Monoclinic Cu2Al2SiGeSe8 from first principles

Cu2Al2SiGeSe8 was modelled from CuInSiSe4 (I-4; itself a constructed crystal) by replacing 50% of the Si by Ge in an ordered pattern, then replacing In by Al.

r2SCAN: meta-GGA DFT (VASP), gave the structure
HSE06: hybrid DFT (VASP), at the r2SCAN geometry
PBEsol: plane-wave DFT (VASP), relaxed for itself

Computing times, on virtual CPUs of a shared AMD EPYC server
Method | k-points | One run
r2SCAN (VASP) | 4×4×4 | not given
r2SCAN (GPAW) | 4×4×4 | 8.3 min on 8 CPUs
PBEsol (VASP) | 4×4×4 | not given
HSE06 (VASP) | 3×3×2 | not given
One run is the wall time to compute the 14-atom cell from scratch, at fixed geometry with those k-points, plus any analysis of its bands, orbitals and charges, which differs between methods.

Property | r2SCAN | HSE06 | PBEsol
Band gap (eV) | 1.51 | 2.28 | 1.08
Formation energy (eV/atom) | −0.611 | n/a | −0.487
Volume per atom (Å³) | 23.51 | n/a | 22.87
Harmonic-mean electron mass (m_e) | 0.651 | n/a | n/a
Harmonic-mean hole mass (m_e) | n/a | n/a | 0.39

In r2SCAN the gap is nearly direct; the valence edge is mainly Cu d and Se p; the conduction edge is mainly Se p and Ge s.

At 0 K, the machine-learned potential SevenNet-0+D3(BJ) finds no imaginary vibration in a supercell of 56 atoms.

{"space_group": "C2 (No. 5)", "abc_angstrom": [7.942, 10.436, 7.941], "angles": [90, 90, 90], "sites": [["Ge", "2b", 0, 0.4987, 0.5], ["Si", "2a", 0, 0.0013, 0], ["Cu", "4c", 0.2528, 0.25, 0.249], ["Se", "4c", 0.001, 0.6183, 0.2442], ["Se", "4c", 0.0012, 0.119, 0.7557], ["Se", "4c", 0.2545, 0.378, 0.5014], ["Se", "4c", 0.2454, 0.8847, 0.0008], ["Al", "4c", 0.2487, 0.75, 0.2473]]}

Al has 4 Se at 2.40 to 2.41 Å; Si has 4 Se at 2.30 Å; Cu has 4 Se at 2.40 to 2.44 Å.